Relaxed surfaces of NaLaTi2O6 (Pmn21)

Miller indices refer to the conventional cell with roughly a = 7.7 Å, b = 5.5 Å, c = 5.5 Å. A slab's termination, or an adsorbate's site, needn't be the most stable one. Unless it was free, the lattice is the bulk crystal's, which may come from another functional.

A (123) slab (14 La, 14 Na, 84 O and 28 Ti atoms), relaxed in r2SCAN with the first 52 atoms held:
140
Lattice="10.9218 0 0 2.7779 14.2017 0 0 0 25.9418" pbc="T T F"
Ti 3.441 10.907 10.99
O 7.35 12.089 11.059
O 10.097 12.428 11.121
O 8.548 5.113 11.293
La 11.697 5.214 11.269
La 6.104 5.035 11.412
O 3.381 5.404 11.366
O 4.624 12.31 11.523
Ti 6.223 13.548 11.702
Ti 11.66 13.515 11.728
O 4.922 0.538 11.775
O 6.152 7.425 11.947
O 11.913 7.709 12.018
Na 3.475 7.803 12.007
Na 8.845 7.681 12.105
O 10.379 0.413 12.175
O 7.63 0.697 12.33
O 2.216 0.76 12.28
Ti 0.701 1.993 12.451
Ti 6.138 1.96 12.477
O 10.047 3.142 12.546
O 4.631 3.201 12.498
O 1.872 3.481 12.607
O 3.101 10.367 12.78
La 6.25 10.468 12.755
La 11.578 10.29 12.899
O 8.855 10.658 12.853
O 7.321 3.363 13.01
Ti 3.435 4.568 13.215
Ti 8.92 4.6 13.189
O 10.397 5.793 13.261
O 11.626 12.679 13.434
O 6.466 12.963 13.505
Na 8.95 13.058 13.494
Na 3.398 12.936 13.592
O 4.932 5.667 13.662
O 2.183 5.952 13.817
O 7.691 6.015 13.767
Ti 6.176 7.247 13.938
Ti 11.613 7.215 13.964
O 4.6 8.396 14.033
O 10.105 8.456 13.985
O 7.347 8.736 14.094
La 8.947 1.521 14.242
O 5.798 1.42 14.267
O 0.63 1.711 14.339
La 3.353 1.343 14.386
O 1.874 8.617 14.496
Ti 8.909 9.823 14.701
Ti 3.473 9.855 14.675
O 4.95 11.047 14.748
O 3.401 3.732 14.921
O 7.167 13.525 7.727
O 12.49 13.488 7.731
O 1.73 1.511 7.925
O 7.088 1.396 8.046
Ti 3.407 0.694 8.246
Ti 8.89 0.784 8.154
O 10.08 2.116 8.158
O 11.295 8.985 8.371
La 3.725 9.091 8.535
O 6.105 9.147 8.467
La 8.95 8.912 8.62
O 4.647 1.829 8.84
Ti 0.766 2.897 8.825
O 7.674 4.229 8.795
Ti 6.274 2.981 8.89
O 8.936 11.201 9.032
Na 6.309 11.508 8.964
Na 11.594 11.306 9.074
O 3.744 11.377 9.075
O 2.176 4.16 9.188
O 4.988 4.43 9.303
O 10.416 4.42 9.388
O 7.529 6.929 9.408
Ti 8.875 5.496 9.542
O 2.01 6.859 9.454
O 4.638 7.116 9.533
Ti 3.46 5.562 9.554
La 3.266 13.724 9.621
La 8.824 13.83 9.574
O 5.703 14.109 9.836
O 8.775 0.29 9.93
O 10.106 7.028 9.86
Ti 11.704 8.247 9.985
Ti 6.246 8.221 10.074
O 2.255 9.476 10.3
O 0.723 2.137 10.436
Na 8.976 2.542 10.598
O 6.572 2.569 10.588
Na 3.331 2.422 10.725
O 7.709 9.338 10.691
O 4.888 9.588 10.822
O 10.411 9.664 10.792
Ti 8.973 10.914 10.944
O 12.817 12.162 10.954
Na 11.7 4.067 14.809
Na 6.13 3.858 15
O 9.287 4.004 15.013
O 10.4 10.936 15.147
O 2.264 11.311 15.206
O 7.684 11.235 15.304
Ti 11.674 12.536 15.433
Ti 6.195 12.48 15.478
O 10.09 13.68 15.515
O 4.64 13.693 15.558
O 11.145 6.587 15.725
O 12.824 14.024 15.659
La 8.743 6.807 15.893
La 3.358 7.001 15.937
O 6.019 6.995 15.922
O 7.362 13.892 15.981
Ti 0.666 0.953 16.413
Ti 6.175 0.984 16.355
O 7.719 2.132 16.353
O 8.849 9.016 16.409
O 3.651 9.315 16.463
Na 6.2 9.448 16.484
Na 11.684 9.353 16.562
O 2.28 1.975 16.689
Ti 3.428 3.521 16.734
O 4.89 2.383 16.75
Ti 8.988 3.612 16.765
O 7.411 4.755 16.832
O 10.287 2.298 16.917
O 1.825 4.636 16.878
La 9.098 12.11 17.044
La 3.519 11.963 17.099
O 5.833 11.909 17.237
O 4.331 5.115 17.334
O 11.524 12.115 17.261
Ti 11.592 5.874 17.381
Ti 6.079 5.851 17.459
O 9.848 5.141 17.601
Na 3.276 0.189 17.849
Na 8.891 0.333 17.771
O 1.624 7.279 17.818
O 6.368 0.097 17.901
O 3.429 14.16 17.904
O 6.605 6.886 18.653

A (211) slab (8 La, 8 Na, 48 O and 16 Ti atoms), relaxed in r2SCAN with the first 32 atoms held:
80
Lattice="7.7326 0 0 0.0368 10.9218 0 0 0 26.2846" pbc="T T F"
O 0.95 3.406 11.451
Na 1.022 0.712 11.741
La 4.942 0.716 11.737
O 0.957 8.566 11.744
Ti 2.912 3.375 11.829
Ti 6.813 3.379 11.785
Na 0.913 6.082 11.831
Ti 6.797 8.815 11.809
Ti 2.965 8.86 11.805
O 4.835 9.193 11.779
La 4.773 6.044 11.869
O 4.805 3.439 12.079
O 6.935 1.881 12.964
O 2.693 4.951 12.96
O 6.533 7.339 12.975
O 2.648 10.368 13.004
O 2.649 2.205 13.303
O 7.015 4.629 13.281
O 3.087 7.676 13.3
O 6.967 10.044 13.327
O 4.798 0.668 14.181
Ti 2.928 0.641 14.515
O 4.805 5.829 14.474
Ti 2.912 6.078 14.539
Ti 6.813 6.123 14.535
O 0.95 6.456 14.509
La 1.094 8.9 14.468
Na 4.907 8.896 14.472
Ti 6.76 0.638 14.559
La 0.888 3.307 14.6
Na 4.761 3.345 14.562
O 0.921 0.702 14.809
O 2.946 2.319 8.089
O 6.9 4.455 8.087
O 2.82 7.775 8.073
O 6.931 9.93 8.062
Na 4.85 3.465 8.89
O 4.847 6.096 8.909
Na 4.831 8.882 8.946
O 0.93 0.871 8.959
Ti 6.778 0.417 9.102
O 4.812 0.48 9.117
Ti 2.956 0.891 9.115
La 1.025 3.403 9.061
Ti 6.719 5.879 9.121
O 0.973 6.147 9.093
Ti 2.987 6.36 9.103
La 0.948 8.769 9.149
O 6.557 2.295 10.224
O 3.022 4.491 10.192
O 6.642 7.769 10.188
O 2.73 9.956 10.187
O 3.008 1.751 10.731
O 6.634 5.035 10.725
O 3.079 7.252 10.699
O 6.978 10.489 10.706
O 6.547 2.277 15.64
O 2.755 4.489 15.625
O 6.532 7.735 15.614
O 3.093 9.956 15.614
O 3.106 1.77 16.115
O 6.877 5.02 16.126
O 6.574 10.484 16.139
O 3.034 7.199 16.159
O 0.959 8.848 17.042
Ti 6.731 3.132 17.239
O 0.96 3.21 17.21
Ti 2.822 3.647 17.242
La 4.877 6.106 17.223
Ti 6.766 8.612 17.172
Ti 2.897 9.074 17.208
La 4.768 0.619 17.342
Na 0.918 0.667 17.326
Na 0.992 6.207 17.291
O 4.838 3.548 17.428
O 4.82 8.88 17.527
O 2.863 5.082 18.23
O 6.748 7.192 18.22
O 2.853 10.5 18.244
O 6.634 1.724 18.289

A (010) slab (4 La, 4 Na, 24 O and 8 Ti atoms), relaxed in r2SCAN:
40
Lattice="5.4548 0 0 0 7.7132 0 0 0 26.2834" pbc="T T F"
O 3.831 1.79 8.034
O 3.831 5.923 8.034
O 0.388 0 8.776
Na 2.77 3.857 8.848
La 2.695 0 9.133
Ti 5.234 1.913 9.07
O 5.373 3.857 9.117
Ti 5.234 5.8 9.07
O 1.65 2.106 10.171
O 1.65 5.607 10.171
O 4.368 1.68 10.643
O 4.368 6.033 10.643
O 2.482 0 11.736
Ti 2.624 1.932 11.743
La 5.443 3.857 11.683
Ti 2.624 5.781 11.743
O 3.066 3.857 11.805
Na 5.402 0 12.001
O 1.214 2.141 12.934
O 1.214 5.572 12.934
O 3.941 1.716 13.349
O 3.941 5.997 13.349
Na 2.674 3.857 14.282
O 0.339 0 14.478
Ti 5.351 1.925 14.54
O 5.21 3.857 14.547
Ti 5.351 5.788 14.54
La 2.716 0 14.6
O 1.64 2.177 15.64
O 1.64 5.536 15.64
O 4.378 1.751 16.112
O 4.378 5.963 16.112
O 2.645 0 17.166
Ti 2.507 1.943 17.213
La 5.423 3.857 17.15
Ti 2.507 5.77 17.213
Na 0.043 0 17.435
O 3.115 3.857 17.507
O 1.104 2.066 18.25
O 1.104 5.647 18.25
